Relaxed surfaces of Pt4Co5Mn (P21/m)

Miller indices refer to the conventional cell with roughly a = 5.3 Å, b = 21.5 Å, c = 5.4 Å, beta = 119.9°. A slab's termination, or an adsorbate's site, needn't be the most stable one. Unless it was free, the lattice is the bulk crystal's, which may come from another functional.

A (010) slab with O added as an adsorbate (20 Co, 4 Mn, 1 O and 16 Pt atoms, net moment 58.2 μB), relaxed in RPBE with the first 32 atoms held:
41
Lattice="5.3514 0 0 2.6433 4.6785 0 0 0 33.803" pbc="T T F"
Pt 3.904 2.258 5.878
Pt 7.928 4.621 5.865
Co 6.6 2.329 5.951
Co 5.32 4.606 6.023
Pt 1.349 0.784 8.091
Co 4.028 0.753 8.096
Mn 2.662 3.119 8.067
Pt 5.347 3.117 8.195
Co 5.33 1.465 10.28
Pt 2.676 1.589 10.323
Co 3.906 3.967 10.318
Co 6.738 3.974 10.285
Co 4.088 0.712 12.32
Pt 5.318 3.089 12.316
Co 1.257 0.705 12.354
Co 2.664 3.213 12.359
Pt 2.668 1.573 14.462
Co 3.991 3.946 14.502
Pt 6.658 3.912 14.544
Mn 5.361 1.576 14.555
Pt 0.073 0.045 16.749
Co 2.684 0.053 16.749
Co 1.394 2.362 16.749
Pt 4.063 2.413 16.749
Mn 5.361 1.576 18.943
Pt 2.668 1.573 19.035
Co 3.991 3.946 18.995
Pt 6.658 3.912 18.953
Co 1.257 0.705 21.143
Co 2.664 3.213 21.138
Co 4.088 0.712 21.177
Pt 5.318 3.089 21.181
Co 5.337 1.432 23.196
Pt 2.67 1.587 23.202
Co 3.889 3.966 23.175
Co 6.75 3.965 23.218
Pt 5.259 3.042 25.222
Co 3.985 0.672 25.317
Pt 1.354 0.748 25.407
Mn 2.599 3.038 25.506
O 7.81 4.572 26.568

A (010) slab with O added as an adsorbate (20 Co, 4 Mn, 1 O and 16 Pt atoms, net moment 58.1 μB), relaxed in RPBE with the first 32 atoms held:
41
Lattice="5.3514 0 0 2.6433 4.6785 0 0 0 33.803" pbc="T T F"
Pt 3.904 2.258 5.878
Pt 7.928 4.621 5.865
Co 6.6 2.329 5.951
Co 5.32 4.606 6.023
Pt 1.349 0.784 8.091
Co 4.028 0.753 8.096
Mn 2.662 3.119 8.067
Pt 5.347 3.117 8.195
Co 5.33 1.465 10.28
Pt 2.676 1.589 10.323
Co 3.906 3.967 10.318
Co 6.738 3.974 10.285
Co 4.088 0.712 12.32
Pt 5.318 3.089 12.316
Co 1.257 0.705 12.354
Co 2.664 3.213 12.359
Pt 2.668 1.573 14.462
Co 3.991 3.946 14.502
Pt 6.658 3.912 14.544
Mn 5.361 1.576 14.555
Pt 0.073 0.045 16.749
Co 2.684 0.053 16.749
Co 1.394 2.362 16.749
Pt 4.063 2.413 16.749
Mn 5.361 1.576 18.943
Pt 2.668 1.573 19.035
Co 3.991 3.946 18.995
Pt 6.658 3.912 18.953
Co 1.257 0.705 21.143
Co 2.664 3.213 21.138
Co 4.088 0.712 21.177
Pt 5.318 3.089 21.181
Pt 2.669 1.595 23.145
Co 5.343 1.449 23.22
Co 3.89 3.972 23.195
Co 6.763 3.976 23.225
Pt 5.346 3.095 25.234
Co 4.066 0.719 25.301
Pt 1.223 0.68 25.429
Mn 2.664 3.089 25.525
O 2.827 1.518 26.51

A (010) slab (20 Co, 4 Mn and 16 Pt atoms, net moment 58.6 μB), relaxed in RPBE with the first 32 atoms held:
40
Lattice="5.3514 0 0 2.6433 4.6785 0 0 0 33.803" pbc="T T F"
Pt 3.904 2.258 5.878
Pt 7.928 4.621 5.865
Co 6.6 2.329 5.951
Co 5.32 4.606 6.023
Pt 1.349 0.784 8.091
Co 4.028 0.753 8.096
Mn 2.662 3.119 8.067
Pt 5.347 3.117 8.195
Co 5.33 1.465 10.28
Pt 2.676 1.589 10.323
Co 3.906 3.967 10.318
Co 6.738 3.974 10.285
Co 4.088 0.712 12.32
Pt 5.318 3.089 12.316
Co 1.257 0.705 12.354
Co 2.664 3.213 12.359
Pt 2.668 1.573 14.462
Co 3.991 3.946 14.502
Pt 6.658 3.912 14.544
Mn 5.361 1.576 14.555
Pt 0.073 0.045 16.749
Co 2.684 0.053 16.749
Co 1.394 2.362 16.749
Pt 4.063 2.413 16.749
Mn 5.361 1.576 18.943
Pt 2.668 1.573 19.035
Co 3.991 3.946 18.995
Pt 6.658 3.912 18.953
Co 1.257 0.705 21.143
Co 2.664 3.213 21.138
Co 4.088 0.712 21.177
Pt 5.318 3.089 21.181
Co 5.343 1.47 23.22
Pt 2.663 1.598 23.165
Co 3.903 3.968 23.194
Co 6.751 3.957 23.223
Co 4.009 0.684 25.214
Pt 5.299 3.064 25.3
Pt 1.273 0.706 25.396
Mn 2.631 3.058 25.508
